Relaxed structures from a DFT study of these cases:
- MoCl5 adsorbed on a full inhibitor layer of ethanol (bound by EtOH → C2H5O* + ½ H2; 5.7 per nm²) on bare Ru(0001)
- the reaction MoCl5 → MoCl5* (between the inhibitors) at a full inhibitor layer of ethanol (bound by EtOH → C2H5O* + ½ H2; 5.7 per nm²) on bare Ru(0001)
- the reaction [C2H5O]* + MoCl5 → Cl* + [C2H5O]MoCl4 at a full inhibitor layer of ethanol (bound by EtOH → C2H5O* + ½ H2; 5.7 per nm²) on bare Ru(0001)
- MoCl5 adsorbed on a full inhibitor layer of ethanol (bound by EtOH → C2H5O* + ½ H2; 5.7 per nm²), less one molecule per cell, on bare Ru(0001)
- the reaction MoCl5 → MoCl4* + Cl* at a full inhibitor layer of ethanol (bound by EtOH → C2H5O* + ½ H2; 5.7 per nm²), less one molecule per cell, on bare Ru(0001)

They can include metastable forms and reference structures, such as a clean host or a free molecule. Learned potentials proposed many of the starting structures, and made any amorphous part.

A slab (C16Cl5H40MoO8Ru100, net moment 0.7 μB), relaxed in r2SCAN+rVV10 with the first 50 atoms held:
170
Lattice="13.485 0 0 -6.7425 11.6784 0 0 0 27.5" pbc="T T F"
Ru 0 1.557 6
Ru 2.697 1.557 6
Ru 5.394 1.557 6
Ru 8.091 1.557 6
Ru 10.788 1.557 6
Ru -1.349 3.893 6
Ru 1.348 3.893 6
Ru 4.045 3.893 6
Ru 6.742 3.893 6
Ru 9.439 3.893 6
Ru -2.697 6.229 6
Ru 0 6.229 6
Ru 2.697 6.229 6
Ru 5.394 6.229 6
Ru 8.091 6.229 6
Ru -4.046 8.564 6
Ru -1.349 8.564 6
Ru 1.348 8.564 6
Ru 4.045 8.564 6
Ru 6.742 8.564 6
Ru -5.394 10.9 6
Ru -2.697 10.9 6
Ru 0 10.9 6
Ru 2.697 10.9 6
Ru 5.394 10.9 6
Ru 1.348 0.779 8.126
Ru 4.045 0.779 8.126
Ru 6.742 0.779 8.126
Ru 9.439 0.779 8.126
Ru 12.136 0.779 8.126
Ru 0 3.114 8.126
Ru 2.697 3.114 8.126
Ru 5.394 3.114 8.126
Ru 8.091 3.114 8.126
Ru 10.788 3.114 8.126
Ru -1.349 5.45 8.126
Ru 1.348 5.45 8.126
Ru 4.045 5.45 8.126
Ru 6.742 5.45 8.126
Ru 9.439 5.45 8.126
Ru -2.697 7.786 8.126
Ru 0 7.786 8.126
Ru 2.697 7.786 8.126
Ru 5.394 7.786 8.126
Ru 8.091 7.786 8.126
Ru -4.046 10.121 8.126
Ru -1.349 10.121 8.126
Ru 1.348 10.121 8.126
Ru 4.045 10.121 8.126
Ru 6.742 10.121 8.126
Ru 2.68 1.543 10.249
Ru 5.405 1.558 10.231
Ru 10.801 1.571 10.243
Ru -2.698 6.238 10.246
Ru 2.704 6.215 10.248
Ru 5.389 6.234 10.218
Ru 8.084 6.235 10.203
Ru -1.344 8.565 10.244
Ru -5.392 10.91 10.236
Ru -2.696 10.902 10.249
Ru -0.004 10.911 10.236
Ru 2.695 10.88 10.242
Ru 5.402 10.899 10.246
Ru 0.011 1.57 10.263
Ru 8.097 1.571 10.285
Ru -1.346 3.897 10.29
Ru 1.343 3.892 10.293
Ru 4.05 3.901 10.253
Ru 6.76 3.89 10.265
Ru 9.448 3.899 10.278
Ru 0.004 6.227 10.253
Ru -4.042 8.564 10.259
Ru 1.355 8.576 10.251
Ru 4.057 8.56 10.263
Ru 6.742 8.564 10.264
Ru 6.77 0.723 12.317
Ru 12.11 0.72 12.277
Ru 4.075 0.839 12.277
Ru 9.484 0.75 12.263
Ru 0.034 3.074 12.327
Ru 2.746 3.125 12.285
Ru 5.388 3.061 12.293
Ru -1.329 5.458 12.342
Ru 1.38 5.488 12.31
Ru 4.085 5.467 12.305
Ru 6.709 5.476 12.265
Ru 9.413 5.488 12.296
Ru 0.048 7.782 12.297
Ru 2.671 7.785 12.288
Ru 5.4 7.772 12.314
Ru 8.139 7.762 12.32
Ru -2.665 7.851 12.306
Ru -1.361 10.083 12.286
Ru 6.722 10.089 12.279
Ru -4.105 10.198 12.295
Ru 1.313 10.182 12.324
Ru 4.045 10.153 12.291
Ru 8.055 3.133 12.36
Ru 10.828 3.092 12.394
Ru 1.35 0.794 12.503
O 5.421 6.201 13.838
O 4.23 2.186 13.913
O 1.408 7.061 13.851
O -1.667 8.874 13.958
O 0.508 11.272 14.019
O 4.177 11.411 13.96
O 0.497 1.994 14.051
O -4.744 11.202 14.086
H 7.129 9.878 14.337
Mo 9.849 4.765 14.556
Cl 8.726 7.119 14.611
Cl 10.891 2.653 14.73
Cl 7.74 3.538 14.716
Cl -1.393 5.697 14.729
H 1.899 3.305 14.829
C -5.853 10.749 14.853
H -6.579 11.562 14.926
H 8.957 0.269 14.975
H -3.217 9.772 14.968
H 5.533 1.131 15.096
C 1.302 2.439 15.147
C -2.173 9.511 15.141
H 5.115 10.002 15.122
C 7.897 0.115 15.185
C 4.562 1.626 15.191
C 4.28 10.7 15.202
C 5.522 6.109 15.271
C 1.49 7.268 15.263
H 3.373 10.093 15.311
H -1.615 10.446 15.252
H 3.821 0.847 15.405
H 7.484 1.103 15.399
H 1.994 1.628 15.388
H 2.201 8.082 15.434
H 2.83 5.615 15.492
H 6.523 5.749 15.516
H 4.798 5.362 15.599
H 0.505 7.592 15.608
H 4.305 7.849 15.581
H 6.056 8.143 15.612
H 1.141 5.249 15.875
C 5.267 7.448 15.904
C 1.921 6.003 15.957
H 5.404 3.378 16.114
H -0.284 3.542 16.127
H 1.232 9.855 16.129
H -4.873 9.364 16.221
C -5.453 10.285 16.24
H 12.11 0.518 16.306
C 4.598 2.667 16.283
H 3.652 3.208 16.348
H -2.597 7.733 16.311
C 0.464 2.784 16.357
C -2.038 8.665 16.385
C 0.944 10.879 16.37
C 4.469 11.59 16.409
H 10.373 0.587 16.569
H -0.995 8.432 16.605
H -0.048 1.904 16.746
H -0.101 10.869 16.684
H -4.868 11.069 16.728
H 7.133 10.111 16.836
Cl 9.667 5.104 16.929
H 2.117 6.192 17.015
H 5.268 7.36 16.993
H 1.117 3.165 17.147
H 4.778 2.177 17.244
H -2.434 9.232 17.233
H 1.546 11.22 17.215
H 4.578 10.958 17.295

A slab (C16H40O8Ru100), relaxed in r2SCAN+rVV10 with the first 50 atoms held:
164
Lattice="13.485 0 0 -6.7425 11.6784 0 0 0 25" pbc="T T F"
Ru 0 1.557 6
Ru 2.697 1.557 6
Ru 5.394 1.557 6
Ru 8.091 1.557 6
Ru 10.788 1.557 6
Ru -1.349 3.893 6
Ru 1.348 3.893 6
Ru 4.045 3.893 6
Ru 6.742 3.893 6
Ru 9.439 3.893 6
Ru -2.697 6.229 6
Ru 0 6.229 6
Ru 2.697 6.229 6
Ru 5.394 6.229 6
Ru 8.091 6.229 6
Ru -4.046 8.564 6
Ru -1.349 8.564 6
Ru 1.348 8.564 6
Ru 4.045 8.564 6
Ru 6.742 8.564 6
Ru -5.394 10.9 6
Ru -2.697 10.9 6
Ru 0 10.9 6
Ru 2.697 10.9 6
Ru 5.394 10.9 6
Ru 1.348 0.779 8.126
Ru 4.045 0.779 8.126
Ru 6.742 0.779 8.126
Ru 9.439 0.779 8.126
Ru 12.136 0.779 8.126
Ru 0 3.114 8.126
Ru 2.697 3.114 8.126
Ru 5.394 3.114 8.126
Ru 8.091 3.114 8.126
Ru 10.788 3.114 8.126
Ru -1.349 5.45 8.126
Ru 1.348 5.45 8.126
Ru 4.045 5.45 8.126
Ru 6.742 5.45 8.126
Ru 9.439 5.45 8.126
Ru -2.697 7.786 8.126
Ru 0 7.786 8.126
Ru 2.697 7.786 8.126
Ru 5.394 7.786 8.126
Ru 8.091 7.786 8.126
Ru -4.046 10.121 8.126
Ru -1.349 10.121 8.126
Ru 1.348 10.121 8.126
Ru 4.045 10.121 8.126
Ru 6.742 10.121 8.126
Ru 5.409 1.564 10.236
Ru 10.794 1.571 10.224
Ru 5.403 6.231 10.223
Ru -1.344 8.559 10.233
Ru -5.391 10.911 10.237
Ru -2.695 10.898 10.248
Ru -0.001 10.902 10.239
Ru 2.694 10.884 10.243
Ru 5.405 10.903 10.245
Ru 2.677 1.541 10.25
Ru 0.019 1.57 10.255
Ru 8.088 1.569 10.265
Ru -1.336 3.893 10.26
Ru 1.338 3.891 10.298
Ru 4.057 3.906 10.254
Ru 6.764 3.901 10.268
Ru 9.442 3.887 10.251
Ru -2.696 6.233 10.264
Ru 0.001 6.236 10.259
Ru 2.71 6.218 10.254
Ru 8.088 6.223 10.255
Ru -4.041 8.557 10.255
Ru 1.351 8.561 10.272
Ru 4.049 8.572 10.289
Ru 6.74 8.562 10.251
Ru 6.775 0.73 12.315
Ru 4.083 0.83 12.27
Ru 9.508 0.798 12.282
Ru 12.08 0.769 12.257
Ru 2.747 3.127 12.281
Ru 5.405 3.065 12.308
Ru 8.112 3.145 12.304
Ru 10.761 3.164 12.297
Ru -1.368 5.384 12.3
Ru 9.459 5.443 12.302
Ru 1.355 5.483 12.318
Ru 4.095 5.463 12.304
Ru 6.749 5.463 12.335
Ru -2.739 7.773 12.316
Ru 2.661 7.766 12.302
Ru 5.417 7.778 12.32
Ru 8.142 7.789 12.287
Ru -1.357 10.104 12.273
Ru 4.061 10.135 12.319
Ru 6.726 10.064 12.28
Ru -4.108 10.185 12.303
Ru 1.323 10.183 12.331
Ru 0.008 3.087 12.353
Ru 0.015 7.762 12.42
Ru 1.356 0.766 12.515
O -1.448 8.557 13.793
O 10.871 0.116 13.898
O 4.225 2.198 13.894
O 5.555 6.348 13.898
O 1.433 6.978 13.893
O 0.399 11.219 14.019
O 0.452 1.941 14.059
O -4.613 11.205 14.093
H 7.044 10.22 14.398
H 2.051 3.039 14.791
H 11.328 2.59 14.93
H 8.858 0.136 14.96
C -5.569 10.652 14.966
H 5.353 1.007 15.121
H 3.481 5.948 15.145
C 7.791 0.096 15.159
C 4.624 1.819 15.209
C 1.237 2.397 15.154
C 5.962 6.622 15.245
C -1.522 8.494 15.218
H -4.593 8.758 15.189
H 5.667 8.751 15.161
C 11.137 0.472 15.255
H 7.444 1.128 15.296
H 9.677 2.069 15.289
H -1.438 6.341 15.284
H 7.057 6.695 15.253
H -3.07 6.996 15.311
C 1.597 6.965 15.306
H 12.209 0.341 15.435
H 6.061 3.401 15.393
C 10.727 1.901 15.534
H 2.111 4.899 15.479
H -2.171 9.314 15.538
H 1.705 1.523 15.619
H 1.967 7.952 15.608
H -0.519 8.687 15.604
H -5.997 11.452 15.582
H 3.745 1.417 15.725
H -0.134 3.972 15.683
C 2.55 5.866 15.708
C -2.053 7.157 15.677
H 4.252 7.864 15.713
H 0.619 6.805 15.772
C 5.34 7.9 15.763
C -4.961 9.569 15.824
C 5.202 3.004 15.945
H 5.675 5.764 15.861
H 3.856 11.447 15.903
H 4.456 3.797 16.036
C 0.38 3.132 16.16
H 1.165 9.946 16.295
H -4.127 9.976 16.4
C 0.778 10.962 16.406
H 7.784 9.168 16.52
H 10.883 2.148 16.588
H -0.37 2.468 16.588
H -0.292 10.906 16.617
H 2.772 5.916 16.778
H -2.052 7.104 16.769
H 5.634 8.063 16.804
H 5.529 2.714 16.947
H 1.001 3.515 16.973
H 1.275 11.424 17.262

A slab (C16H40O8Ru100), relaxed in r2SCAN+rVV10 with the first 50 atoms held:
164
Lattice="13.485 0 0 -6.7425 11.6784 0 0 0 25" pbc="T T F"
Ru 0 1.557 6
Ru 2.697 1.557 6
Ru 5.394 1.557 6
Ru 8.091 1.557 6
Ru 10.788 1.557 6
Ru -1.349 3.893 6
Ru 1.348 3.893 6
Ru 4.045 3.893 6
Ru 6.742 3.893 6
Ru 9.439 3.893 6
Ru -2.697 6.229 6
Ru 0 6.229 6
Ru 2.697 6.229 6
Ru 5.394 6.229 6
Ru 8.091 6.229 6
Ru -4.046 8.564 6
Ru -1.349 8.564 6
Ru 1.348 8.564 6
Ru 4.045 8.564 6
Ru 6.742 8.564 6
Ru -5.394 10.9 6
Ru -2.697 10.9 6
Ru 0 10.9 6
Ru 2.697 10.9 6
Ru 5.394 10.9 6
Ru 1.348 0.779 8.126
Ru 4.045 0.779 8.126
Ru 6.742 0.779 8.126
Ru 9.439 0.779 8.126
Ru 12.136 0.779 8.126
Ru 0 3.114 8.126
Ru 2.697 3.114 8.126
Ru 5.394 3.114 8.126
Ru 8.091 3.114 8.126
Ru 10.788 3.114 8.126
Ru -1.349 5.45 8.126
Ru 1.348 5.45 8.126
Ru 4.045 5.45 8.126
Ru 6.742 5.45 8.126
Ru 9.439 5.45 8.126
Ru -2.697 7.786 8.126
Ru 0 7.786 8.126
Ru 2.697 7.786 8.126
Ru 5.394 7.786 8.126
Ru 8.091 7.786 8.126
Ru -4.046 10.121 8.126
Ru -1.349 10.121 8.126
Ru 1.348 10.121 8.126
Ru 4.045 10.121 8.126
Ru 6.742 10.121 8.126
Ru 5.406 1.567 10.236
Ru 10.796 1.571 10.236
Ru -1.344 3.898 10.25
Ru 9.442 3.885 10.249
Ru 2.708 6.215 10.234
Ru 5.401 6.226 10.238
Ru -1.345 8.559 10.235
Ru -5.39 10.913 10.243
Ru -0.009 10.906 10.242
Ru 2.693 10.884 10.233
Ru 5.399 10.898 10.246
Ru 2.675 1.546 10.25
Ru 0.014 1.57 10.264
Ru 8.09 1.566 10.268
Ru 1.343 3.9 10.302
Ru 4.052 3.902 10.251
Ru 6.751 3.895 10.264
Ru -2.693 6.236 10.266
Ru 0.004 6.239 10.26
Ru 8.09 6.234 10.253
Ru -4.044 8.555 10.266
Ru 1.347 8.569 10.269
Ru 4.058 8.562 10.25
Ru 6.743 8.555 10.252
Ru -2.699 10.895 10.251
Ru 6.766 0.736 12.313
Ru 4.074 0.831 12.264
Ru 9.494 0.783 12.282
Ru 12.102 0.763 12.278
Ru -0.001 3.112 12.327
Ru 2.754 3.119 12.296
Ru 5.401 3.085 12.326
Ru 8.119 3.134 12.3
Ru 10.756 3.166 12.297
Ru -1.359 5.383 12.3
Ru 6.795 5.432 12.293
Ru 9.469 5.444 12.305
Ru 1.365 5.487 12.322
Ru 4.109 5.496 12.327
Ru 5.388 7.742 12.339
Ru -2.734 7.769 12.333
Ru 2.655 7.78 12.256
Ru 8.126 7.759 12.298
Ru -1.366 10.11 12.277
Ru 6.72 10.057 12.281
Ru -4.12 10.178 12.318
Ru 1.315 10.203 12.33
Ru 4.038 10.162 12.29
Ru 0.033 7.771 12.42
Ru 1.368 0.772 12.485
O -1.384 8.57 13.779
O 4.13 2.201 13.885
O 1.515 7.076 13.901
O 4.091 11.51 13.917
O 0.336 1.945 13.992
O 4.663 6.653 14.036
O -4.768 11.183 14.121
O 0.442 11.366 14.066
H 7.064 9.878 14.292
H 6.322 5.485 14.559
C -5.923 10.752 14.818
H -6.649 11.567 14.847
H 8.782 0.65 14.971
H 1.777 2.99 15.049
C 5.546 6.143 15.019
C 7.722 0.444 15.149
H 6.863 7.825 15.106
H 5.067 0.896 15.157
H 7.224 1.422 15.171
C 4.308 1.685 15.207
C 0.825 2.468 15.22
H -0.331 4.273 15.164
C 1.927 7.412 15.233
H 3.004 7.6 15.204
C -1.291 8.517 15.204
C 4.132 10.969 15.236
H 4.904 10.189 15.264
H 3.174 10.472 15.426
H 3.365 1.214 15.505
H -1.042 7.485 15.479
H -3.39 8.279 15.493
H 1.42 8.34 15.515
H -0.473 9.18 15.492
H -2.848 9.964 15.48
H 4.962 5.5 15.687
H 5.648 3.242 15.825
C -0.204 3.405 15.816
H 2.094 5.37 15.846
C 6.223 7.253 15.784
C -2.593 8.955 15.812
H 1.02 1.621 15.893
H -1.172 2.91 15.9
H 12.157 0.767 16.14
H 10.441 1.177 16.194
C 4.72 2.776 16.162
H 3.948 3.546 16.225
C 1.617 6.291 16.191
H 5.481 7.928 16.218
H -5.07 9.352 16.247
C -5.62 10.289 16.23
C 11.156 0.356 16.271
H 0.544 6.112 16.264
H 1.253 10.431 16.474
C 0.768 11.411 16.469
H 6.841 6.844 16.587
H -5.029 11.052 16.743
H -0.297 11.266 16.666
H 0.111 3.742 16.806
H 6.929 10.15 16.777
H -2.528 8.94 16.904
H 4.879 2.362 17.162
H 1.999 6.531 17.187
H 7.934 0.324 17.285
H 4.345 11.607 17.275

A slab (C16Cl5H40MoO8Ru100, net moment 0.9 μB), relaxed in r2SCAN+rVV10 with the first 50 atoms held:
170
Lattice="13.485 0 0 -6.7425 11.6784 0 0 0 27.5" pbc="T T F"
Ru 0 1.557 6
Ru 2.697 1.557 6
Ru 5.394 1.557 6
Ru 8.091 1.557 6
Ru 10.788 1.557 6
Ru -1.349 3.893 6
Ru 1.348 3.893 6
Ru 4.045 3.893 6
Ru 6.742 3.893 6
Ru 9.439 3.893 6
Ru -2.697 6.229 6
Ru 0 6.229 6
Ru 2.697 6.229 6
Ru 5.394 6.229 6
Ru 8.091 6.229 6
Ru -4.046 8.564 6
Ru -1.349 8.564 6
Ru 1.348 8.564 6
Ru 4.045 8.564 6
Ru 6.742 8.564 6
Ru -5.394 10.9 6
Ru -2.697 10.9 6
Ru 0 10.9 6
Ru 2.697 10.9 6
Ru 5.394 10.9 6
Ru 1.348 0.779 8.126
Ru 4.045 0.779 8.126
Ru 6.742 0.779 8.126
Ru 9.439 0.779 8.126
Ru 12.136 0.779 8.126
Ru 0 3.114 8.126
Ru 2.697 3.114 8.126
Ru 5.394 3.114 8.126
Ru 8.091 3.114 8.126
Ru 10.788 3.114 8.126
Ru -1.349 5.45 8.126
Ru 1.348 5.45 8.126
Ru 4.045 5.45 8.126
Ru 6.742 5.45 8.126
Ru 9.439 5.45 8.126
Ru -2.697 7.786 8.126
Ru 0 7.786 8.126
Ru 2.697 7.786 8.126
Ru 5.394 7.786 8.126
Ru 8.091 7.786 8.126
Ru -4.046 10.121 8.126
Ru -1.349 10.121 8.126
Ru 1.348 10.121 8.126
Ru 4.045 10.121 8.126
Ru 6.742 10.121 8.126
Ru 2.677 1.544 10.25
Ru 5.391 1.567 10.247
Ru 10.802 1.561 10.233
Ru 6.752 3.894 10.239
Ru 9.454 3.891 10.233
Ru 2.704 6.221 10.24
Ru 8.083 6.233 10.217
Ru 4.057 8.55 10.25
Ru -1.339 8.556 10.249
Ru -5.392 10.915 10.236
Ru -2.698 10.909 10.245
Ru -0.007 10.907 10.236
Ru 2.697 10.88 10.233
Ru 5.408 10.896 10.239
Ru 0.016 1.571 10.258
Ru 8.089 1.561 10.264
Ru -1.343 3.9 10.282
Ru 1.341 3.898 10.288
Ru 4.058 3.893 10.254
Ru -2.699 6.236 10.258
Ru 0.01 6.242 10.266
Ru 5.398 6.236 10.258
Ru 6.74 8.548 10.264
Ru -4.041 8.558 10.26
Ru 1.352 8.561 10.279
Ru 6.771 0.707 12.31
Ru 12.107 0.735 12.268
Ru 4.072 0.819 12.285
Ru 9.488 0.753 12.253
Ru 0.035 3.075 12.321
Ru 2.743 3.13 12.289
Ru 8.089 3.123 12.281
Ru 10.789 3.092 12.324
Ru 6.745 5.428 12.29
Ru 1.386 5.486 12.307
Ru 4.043 5.463 12.278
Ru -2.683 7.845 12.313
Ru 2.704 7.752 12.287
Ru 8.148 7.772 12.314
Ru -1.358 10.116 12.259
Ru 6.739 10.102 12.264
Ru -4.099 10.208 12.29
Ru 1.327 10.206 12.322
Ru 4.042 10.159 12.266
Ru 5.385 3.102 12.397
Ru -1.304 5.425 12.359
Ru 9.406 5.425 12.372
Ru 0.052 7.803 12.419
Ru 5.389 7.788 12.368
Ru 1.341 0.782 12.496
O -1.306 8.724 13.822
O 4.078 2.207 13.901
O 1.49 7.038 13.881
O 4.141 11.455 13.918
O 0.418 1.963 14.036
O -4.764 11.195 14.085
O 0.568 11.371 14.055
Cl 6.842 3.871 14.235
O 5.404 7.98 14.328
H 7.18 9.793 14.407
Mo 10.011 5.291 14.567
Cl -4.349 7.639 14.608
Cl 10.576 2.938 14.723
H 1.795 3.275 14.829
Cl -1.146 5.665 14.794
C -5.89 10.737 14.844
H 6.821 11.507 14.806
H 9 0.552 14.902
H 5.003 6.066 14.983
C 7.941 0.411 15.123
C 1.208 2.404 15.143
H 6.683 6.569 15.132
H 4.953 9.981 15.114
H -1.695 11.034 15.097
H 7.509 1.416 15.172
H 5.494 1.561 15.226
C 5.65 6.928 15.225
C -1.24 8.966 15.234
C 4.191 10.764 15.18
C 4.454 1.901 15.251
H 3.063 5.488 15.268
C 1.768 7.193 15.28
H -3.116 10.003 15.259
H 3.231 10.246 15.3
H 1.907 1.599 15.379
H 2.526 7.977 15.382
H -0.194 9.165 15.475
H 3.839 1.053 15.568
C -2.093 10.149 15.59
H -1.566 8.058 15.746
H 4.768 3.964 15.812
H 0.852 7.519 15.777
H 1.425 5.16 15.854
C 2.237 5.886 15.86
H -0.424 3.448 16.102
H 12.138 0.546 16.181
C 4.303 3.062 16.207
C 11.204 0.011 16.339
C -5.538 10.469 16.295
C 0.362 2.737 16.352
H 3.261 3.278 16.432
H -4.908 9.591 16.42
H 1.421 10.381 16.441
H 10.421 0.754 16.477
C 1.01 11.394 16.454
Cl 8.787 5.049 16.562
C 5.409 7.388 16.649
H -2.092 10.306 16.673
H -5.023 11.339 16.712
H -0.043 11.337 16.724
H -0.097 1.846 16.777
H 4.396 7.777 16.772
H 2.582 6.021 16.889
H 6.117 8.175 16.916
H 7.027 10.317 16.863
H 4.81 2.813 17.143
H 0.997 3.178 17.126
H 8.27 0.279 17.234
H 5.555 6.555 17.342
H 4.547 11.1 17.256

A slab (C16Cl5H40MoO8Ru100, net moment 0.9 μB), relaxed in r2SCAN+rVV10 with the first 50 atoms held:
170
Lattice="13.485 0 0 -6.7425 11.6784 0 0 0 27.5" pbc="T T F"
Ru 0 1.557 6
Ru 2.697 1.557 6
Ru 5.394 1.557 6
Ru 8.091 1.557 6
Ru 10.788 1.557 6
Ru -1.349 3.893 6
Ru 1.348 3.893 6
Ru 4.045 3.893 6
Ru 6.742 3.893 6
Ru 9.439 3.893 6
Ru -2.697 6.229 6
Ru 0 6.229 6
Ru 2.697 6.229 6
Ru 5.394 6.229 6
Ru 8.091 6.229 6
Ru -4.046 8.564 6
Ru -1.349 8.564 6
Ru 1.348 8.564 6
Ru 4.045 8.564 6
Ru 6.742 8.564 6
Ru -5.394 10.9 6
Ru -2.697 10.9 6
Ru 0 10.9 6
Ru 2.697 10.9 6
Ru 5.394 10.9 6
Ru 1.348 0.779 8.126
Ru 4.045 0.779 8.126
Ru 6.742 0.779 8.126
Ru 9.439 0.779 8.126
Ru 12.136 0.779 8.126
Ru 0 3.114 8.126
Ru 2.697 3.114 8.126
Ru 5.394 3.114 8.126
Ru 8.091 3.114 8.126
Ru 10.788 3.114 8.126
Ru -1.349 5.45 8.126
Ru 1.348 5.45 8.126
Ru 4.045 5.45 8.126
Ru 6.742 5.45 8.126
Ru 9.439 5.45 8.126
Ru -2.697 7.786 8.126
Ru 0 7.786 8.126
Ru 2.697 7.786 8.126
Ru 5.394 7.786 8.126
Ru 8.091 7.786 8.126
Ru -4.046 10.121 8.126
Ru -1.349 10.121 8.126
Ru 1.348 10.121 8.126
Ru 4.045 10.121 8.126
Ru 6.742 10.121 8.126
Ru 5.392 1.565 10.248
Ru 10.802 1.56 10.231
Ru 6.748 3.893 10.24
Ru 9.456 3.896 10.226
Ru 2.706 6.213 10.24
Ru 5.401 6.229 10.249
Ru 8.09 6.235 10.225
Ru -1.341 8.557 10.242
Ru 4.059 8.559 10.25
Ru -5.398 10.914 10.236
Ru -2.7 10.907 10.244
Ru -0.009 10.903 10.238
Ru 2.691 10.879 10.232
Ru 5.41 10.896 10.243
Ru 2.675 1.544 10.251
Ru 0.015 1.573 10.256
Ru 8.091 1.555 10.257
Ru -1.345 3.898 10.275
Ru 1.345 3.9 10.287
Ru 4.052 3.896 10.268
Ru -2.704 6.231 10.258
Ru 0.011 6.241 10.268
Ru -4.045 8.555 10.26
Ru 1.348 8.564 10.281
Ru 6.745 8.561 10.263
Ru 9.486 0.752 12.249
Ru 6.768 0.709 12.307
Ru 12.109 0.736 12.266
Ru 4.065 0.823 12.279
Ru 0.031 3.083 12.317
Ru 2.736 3.127 12.293
Ru 8.097 3.112 12.266
Ru 10.783 3.092 12.312
Ru -1.3 5.423 12.345
Ru 6.763 5.416 12.282
Ru 1.377 5.486 12.309
Ru 4.09 5.522 12.338
Ru -2.682 7.836 12.298
Ru 2.684 7.785 12.269
Ru 5.364 7.768 12.332
Ru 8.144 7.777 12.332
Ru -1.367 10.106 12.261
Ru 6.718 10.079 12.278
Ru -4.111 10.206 12.292
Ru 1.321 10.201 12.33
Ru 4.045 10.164 12.277
Ru 5.39 3.093 12.387
Ru 9.41 5.425 12.427
Ru 0.032 7.803 12.423
Ru 1.336 0.784 12.491
O -1.371 8.688 13.827
O 4.067 2.205 13.896
O 1.469 7.015 13.869
O 4.125 11.508 13.904
O 0.397 1.978 14.034
O 4.594 6.794 14.032
O 0.538 11.331 14.046
O -4.752 11.23 14.095
Cl 6.849 3.734 14.232
H 7.187 9.865 14.441
Mo 9.943 5.365 14.611
Cl 10.5 2.994 14.712
Cl 8.932 7.655 14.687
H 1.72 3.346 14.821
Cl -1.192 5.656 14.794
H -6.633 11.579 14.841
H 8.95 0.523 14.913
H 6.425 6.227 14.851
C -5.866 10.802 14.878
C 1.188 2.441 15.133
H 5.069 10.151 15.111
H -1.608 10.986 15.148
C 7.91 0.3 15.155
H 5.431 1.412 15.195
C 4.406 1.794 15.227
C 5.414 6.496 15.167
C -1.376 8.884 15.248
H -3.133 10.102 15.184
C 4.236 10.853 15.176
H 7.425 1.269 15.314
H 1.931 1.671 15.341
H 2.915 5.384 15.266
C 1.757 7.179 15.264
H 2.562 7.916 15.345
H 3.332 10.253 15.322
H 3.75 0.953 15.47
H 6.021 8.492 15.64
H -0.336 8.964 15.566
C -2.126 10.136 15.587
H 4.982 5.627 15.669
H -1.824 8.003 15.711
H 0.864 7.571 15.755
C 2.154 5.864 15.882
H 1.291 5.205 15.956
H 12.057 0.773 16.097
H -0.509 3.328 16.14
H 4.999 3.687 16.084
C 5.505 7.661 16.12
C 11.199 0.142 16.312
C 4.293 2.881 16.268
H 3.289 3.298 16.321
H 1.46 10.135 16.251
C -5.501 10.542 16.328
C 0.358 2.71 16.37
H -4.858 9.674 16.45
C 1.062 11.14 16.413
H 10.346 0.797 16.477
H 4.52 7.997 16.455
Cl 8.654 5.044 16.556
H -2.183 10.267 16.672
H 0.028 11.051 16.744
H -4.996 11.421 16.739
H 0.02 1.784 16.834
H 2.559 6.023 16.885
H 7.07 10.377 16.904
H 6.094 7.363 16.991
H 0.973 3.234 17.108
H 4.532 2.448 17.244
H 4.649 11.261 17.232
H 1.634 11.605 17.217
